Relaxed structures: I4/mmm TiAl3(112) on R3m GeTe(11-20)

5 cells of TiAl3(112) on 5 of GeTe(11-20), with [3-1-1] along [1-100]; the film is strained by −2.1% and −2.9% in the plane and +0.6% along its normal. The learned potential PET-MAD placed the film on the substrate, for up to three pairs of terminations. DFT then relaxed up to 6 Å on each side of the interface, with the rest of the substrate held and the rest of the film rigid, and the same atoms of each slab alone.

The interface (90 Al, 55 Ge, 55 Te and 30 Ti atoms), relaxed in r2SCAN+rVV10:
230
Lattice="-4.0385 6.0019 0 -13.5205 -12.0039 0 0 0 50.4" pbc="T T F"
Te -13.735 -9.243 7.68
Te -13.454 -3.241 7.68
Te -9.135 -3.241 7.68
Te -4.815 -3.241 7.68
Te -4.534 2.761 7.68
Ge -13.539 -5.934 7.949
Ge -9.22 -5.934 7.949
Ge -8.939 0.068 7.949
Ge -4.619 0.068 7.949
Ge -0.3 0.068 7.949
Ge -11.441 -9.067 9.56
Ge -11.16 -3.065 9.56
Ge -6.84 -3.065 9.56
Ge -6.559 2.937 9.56
Ge -2.24 2.937 9.56
Te -15.756 -6.221 9.753
Te -11.437 -6.221 9.753
Te -7.117 -6.221 9.753
Te -6.836 -0.219 9.753
Te -2.517 -0.219 9.753
Te -13.698 -9.209 11.946
Te -13.417 -3.207 11.946
Te -9.098 -3.207 11.946
Te -4.778 -3.207 11.946
Te -4.497 2.795 11.946
Ge -13.326 -5.924 12.025
Ge -9.007 -5.924 12.025
Ge -8.726 0.078 12.025
Ge -4.406 0.078 12.025
Ge -0.087 0.078 12.025
Ge -11.239 -9.016 14.01
Te -15.707 -6.209 14.01
Te -11.387 -6.209 14.01
Te -7.068 -6.209 14.01
Ge -10.958 -3.014 14.01
Ge -6.638 -3.014 14.01
Te -6.787 -0.207 14.01
Te -2.467 -0.207 14.01
Ge -6.358 2.988 14.01
Ge -2.038 2.988 14.01
Te -13.688 -9.21 16.098
Ge -13.258 -6.015 16.098
Ge -8.939 -6.015 16.098
Te -13.407 -3.208 16.098
Te -9.087 -3.208 16.098
Te -4.768 -3.208 16.098
Ge -8.658 -0.013 16.098
Ge -4.338 -0.013 16.098
Ge -0.019 -0.013 16.098
Te -4.487 2.794 16.098
Ge -11.239 -9.016 18.187
Te -15.707 -6.209 18.187
Te -11.387 -6.209 18.187
Te -7.068 -6.209 18.187
Ge -10.958 -3.014 18.187
Ge -6.638 -3.014 18.187
Te -6.787 -0.207 18.187
Te -2.467 -0.207 18.187
Ge -6.358 2.988 18.187
Ge -2.038 2.988 18.187
Te -13.688 -9.21 20.275
Ge -13.258 -6.015 20.275
Ge -8.939 -6.015 20.275
Te -13.407 -3.208 20.275
Te -9.087 -3.208 20.275
Te -4.768 -3.208 20.275
Ge -8.658 -0.013 20.275
Ge -4.338 -0.013 20.275
Ge -0.019 -0.013 20.275
Te -4.487 2.794 20.275
Ge -11.239 -9.016 22.363
Te -15.707 -6.209 22.363
Te -11.387 -6.209 22.363
Te -7.068 -6.209 22.363
Ge -10.958 -3.014 22.363
Ge -6.638 -3.014 22.363
Te -6.787 -0.207 22.363
Te -2.467 -0.207 22.363
Ge -6.358 2.988 22.363
Ge -2.038 2.988 22.363
Ge -8.739 -0.033 24.417
Ge -4.384 0.039 24.439
Te -4.471 2.822 24.408
Te -13.659 -9.187 24.503
Te -13.35 -3.21 24.507
Te -9.125 -3.231 24.498
Te -4.772 -3.224 24.452
Ge -13.38 -6.067 24.633
Ge -9.15 -6.076 24.55
Ge -0.05 -0.023 24.616
Ge -11.136 -3.044 26.376
Te -6.789 -0.265 26.438
Ge -11.358 -8.933 26.468
Ge -6.723 -3.115 26.498
Te -11.031 -0.244 26.461
Te -2.463 -0.126 26.456
Ge -2.15 3.141 26.511
Ge -6.42 3.176 26.515
Te -15.679 -6.158 26.619
Te -11.382 -6.187 26.554
Te -13.745 -9.261 28.516
Te -4.667 -3.104 28.464
Te -4.561 3.194 28.683
Te -8.979 -3.458 28.808
Te -13.457 -2.713 28.774
Ge -8.177 -6.214 28.951
Ge -4.995 0.384 28.993
Ge -7.635 0.483 28.978
Ge -1.166 0.302 29.088
Ge -13.43 -6.136 29.17
Al -11.365 -9.213 31.149
Ti -13.864 -8.436 31.139
Al -10.287 -4.389 31.121
Al -5.86 -2.779 31.118
Ti -1.407 -1.238 31.113
Al -9.197 0.405 31.146
Ti -7.703 -4.9 31.175
Ti -12.821 -3.703 31.192
Al -8.35 -2.192 31.215
Al -4.017 -0.778 31.16
Al -7.291 2.611 31.215
Al -2.91 4.046 31.169
Al -13.163 -11.204 31.297
Al -9.463 -7.002 31.317
Al -12.048 -6.415 31.27
Al -14.644 -5.822 31.337
Al -10.993 -1.628 31.256
Ti -6.582 -0.032 31.27
Al -2.196 1.427 31.31
Al -4.81 1.985 31.275
Al -12.834 -9.813 33.541
Ti -11 -7.732 33.471
Al -13.57 -7.123 33.528
Ti -16.141 -6.518 33.532
Al -9.185 -5.62 33.549
Al -11.744 -5.023 33.528
Al -14.314 -4.419 33.542
Ti -4.792 -4.111 33.453
Al -7.347 -3.519 33.493
Ti -9.903 -2.935 33.459
Al -12.474 -2.338 33.536
Al -2.967 -2.006 33.527
Al -5.517 -1.418 33.49
Al -8.099 -0.801 33.517
Al -10.663 -0.223 33.509
Al -1.145 0.079 33.516
Ti -3.701 0.689 33.508
Al -1.879 2.791 33.547
Al -4.43 3.4 33.511
Al -6.28 1.286 33.556
Ti -14.35 -10.547 35.817
Al -12.525 -8.446 35.816
Al -15.079 -7.844 35.817
Ti -8.134 -6.946 35.817
Al -10.7 -6.345 35.814
Ti -13.261 -5.746 35.817
Al -15.827 -5.144 35.814
Al -6.309 -4.844 35.816
Al -8.864 -4.243 35.817
Al -11.437 -3.644 35.816
Al -13.991 -3.043 35.817
Al -4.484 -2.743 35.814
Ti -7.045 -2.144 35.817
Al -9.611 -1.543 35.814
Al -2.648 -0.642 35.817
Al -5.221 -0.043 35.816
Al -7.775 0.559 35.817
Al -3.396 2.058 35.814
Ti -5.957 2.657 35.817
Al -4.132 4.759 35.816
Ti -11.476 -9.779 38.112
Al -14.042 -9.178 38.108
Al -9.652 -7.678 38.111
Al -12.206 -7.076 38.112
Al -14.779 -6.477 38.111
Al -17.333 -5.876 38.112
Al -7.826 -5.577 38.108
Ti -10.387 -4.978 38.112
Al -12.954 -4.376 38.108
Al -5.99 -3.475 38.112
Al -8.563 -2.876 38.111
Al -11.117 -2.275 38.112
Ti -4.171 -1.376 38.112
Al -6.738 -0.775 38.108
Ti -9.299 -0.176 38.112
Al -2.347 0.725 38.111
Al -4.901 1.327 38.112
Al -7.474 1.926 38.111
Ti -3.083 3.425 38.112
Al -5.649 4.027 38.108
Al -12.999 -10.502 40.409
Al -11.175 -8.427 40.376
Ti -13.729 -7.794 40.42
Al -16.302 -7.226 40.376
Al -9.337 -6.3 40.41
Al -11.911 -5.701 40.409
Al -14.464 -5.1 40.41
Ti -7.513 -4.193 40.42
Al -10.086 -3.625 40.376
Ti -12.64 -2.993 40.42
Al -3.121 -2.699 40.41
Al -5.695 -2.1 40.409
Al -8.248 -1.499 40.41
Al -10.822 -0.899 40.409
Ti -1.297 -0.592 40.42
Al -3.87 -0.024 40.376
Ti -6.424 0.608 40.42
Al -8.997 1.177 40.376
Al -2.033 2.102 40.41
Al -4.606 2.702 40.409
Ti -10.873 -7.045 42.642
Ti -16 -5.845 42.642
Ti -4.657 -3.444 42.642
Ti -9.784 -2.244 42.642
Ti -3.569 1.357 42.642
Al -12.656 -9.102 42.705
Al -15.272 -8.484 42.71
Al -6.44 -5.501 42.705
Al -9.056 -4.883 42.71
Al -11.567 -4.3 42.705
Al -14.183 -3.682 42.71
Al -2.84 -1.281 42.71
Al -5.351 -0.699 42.705
Al -7.967 -0.081 42.71
Al -4.262 4.102 42.705
Al -13.406 -6.314 42.761
Al -7.19 -2.713 42.761
Al -12.318 -1.512 42.761
Al -0.975 0.888 42.761
Al -6.102 2.089 42.761

The strained slab of I4/mmm TiAl3(112) alone (90 Al and 30 Ti atoms), relaxed in r2SCAN+rVV10:
120
Lattice="-4.0385 6.0019 0 -13.5205 -12.0039 0 0 0 25.6" pbc="T T F"
Al -11.309 -9.171 6.904
Al -10.22 -4.369 6.904
Al -4.005 -0.768 6.904
Al -9.132 0.432 6.904
Al -2.916 4.034 6.904
Al -13.152 -11.211 7.036
Al -9.435 -7.013 7.046
Al -12.063 -6.409 7.036
Al -14.562 -5.813 7.045
Al -5.847 -2.808 7.037
Al -8.347 -2.212 7.045
Al -10.975 -1.608 7.036
Al -2.131 1.39 7.046
Al -4.759 1.994 7.036
Al -7.258 2.59 7.046
Ti -13.846 -8.466 7.134
Ti -7.63 -4.865 7.134
Ti -12.758 -3.665 7.134
Ti -6.542 -0.063 7.134
Ti -5.453 4.738 7.134
Al -12.808 -9.819 9.332
Al -15.382 -9.217 9.335
Ti -10.988 -7.728 9.322
Ti -16.115 -6.528 9.322
Al -9.166 -5.616 9.335
Al -11.719 -5.018 9.332
Al -14.293 -4.415 9.335
Ti -4.772 -4.127 9.322
Ti -9.899 -2.927 9.322
Al -2.95 -2.015 9.335
Al -5.503 -1.417 9.332
Al -8.077 -0.814 9.335
Al -10.63 -0.216 9.332
Ti -3.683 0.674 9.322
Al -4.414 3.385 9.332
Al -13.546 -7.098 9.379
Al -7.33 -3.497 9.379
Al -12.457 -2.297 9.379
Al -1.114 0.104 9.379
Al -6.241 1.304 9.379
Al -10.687 -6.352 11.649
Al -15.814 -5.152 11.649
Al -4.471 -2.751 11.649
Al -9.598 -1.551 11.649
Al -3.383 2.051 11.649
Ti -14.337 -10.555 11.653
Al -12.512 -8.453 11.652
Al -15.066 -7.852 11.653
Ti -8.121 -6.954 11.653
Ti -13.248 -5.753 11.653
Al -6.297 -4.852 11.652
Al -8.851 -4.251 11.653
Al -11.424 -3.652 11.652
Al -13.978 -3.05 11.653
Ti -7.032 -2.152 11.653
Al -2.635 -0.649 11.653
Al -5.208 -0.051 11.652
Al -7.762 0.551 11.653
Ti -5.944 2.649 11.653
Al -4.119 4.751 11.652
Ti -11.463 -9.787 13.947
Al -14.029 -9.185 13.944
Al -9.639 -7.685 13.947
Al -12.193 -7.084 13.947
Al -14.766 -6.485 13.947
Al -17.32 -5.883 13.947
Al -7.813 -5.584 13.944
Ti -10.374 -4.985 13.947
Al -12.941 -4.384 13.944
Al -5.977 -3.483 13.947
Al -8.55 -2.884 13.947
Al -11.104 -2.282 13.947
Ti -4.158 -1.384 13.947
Al -6.725 -0.783 13.944
Ti -9.286 -0.184 13.947
Al -2.334 0.717 13.947
Al -4.888 1.319 13.947
Al -7.461 1.918 13.947
Ti -3.07 3.417 13.947
Al -5.636 4.019 13.944
Al -12.986 -10.51 16.244
Al -11.162 -8.434 16.211
Al -16.289 -7.234 16.211
Al -9.324 -6.308 16.246
Al -11.898 -5.708 16.244
Al -14.451 -5.108 16.246
Al -10.073 -3.633 16.211
Al -3.108 -2.707 16.246
Al -5.682 -2.107 16.244
Al -8.235 -1.506 16.246
Al -10.809 -0.907 16.244
Al -3.857 -0.032 16.211
Al -8.984 1.169 16.211
Al -2.02 2.095 16.246
Al -4.593 2.694 16.244
Ti -13.716 -7.802 16.256
Ti -7.5 -4.201 16.256
Ti -12.627 -3 16.256
Ti -1.284 -0.6 16.256
Ti -6.411 0.601 16.256
Al -12.643 -9.11 18.541
Al -15.259 -8.492 18.545
Ti -10.86 -7.053 18.478
Ti -15.987 -5.853 18.478
Al -6.427 -5.509 18.541
Al -9.043 -4.89 18.545
Al -11.554 -4.308 18.541
Al -14.17 -3.69 18.545
Ti -4.644 -3.452 18.478
Ti -9.771 -2.251 18.478
Al -2.827 -1.289 18.545
Al -5.338 -0.707 18.541
Al -7.954 -0.089 18.545
Ti -3.556 1.35 18.478
Al -4.249 4.095 18.541
Al -13.393 -6.322 18.597
Al -7.178 -2.72 18.597
Al -12.305 -1.52 18.597
Al -0.962 0.881 18.597
Al -6.089 2.081 18.597
